Relaxed crystal structures

MnGaSn (I4/mmm), relaxed in r2SCAN:
{"group": "I4/mmm", "cell": {"a": 4.257, "c": 12.514}, "sites": [["Mn", "4c", 0, 0.5, 0], ["Ga", "4e", 0, 0, 0.1315], ["Sn", "4e", 0, 0, 0.3495]]}

HfTi6Mn2 (C2/m), relaxed in r2SCAN:
{"group": "C2/m", "cell": {"a": 10.237, "b": 3.063, "c": 9.7, "beta": 108.93}, "sites": [["Hf", "2a", 0, 0, 0], ["Ti", "4i", 0.0209, 0, 0.3224], ["Ti", "4i", 0.3079, 0, 0.1288], ["Ti", "4i", 0.3212, 0, 0.4249], ["Mn", "4i", 0.3333, 0, 0.7723]]}
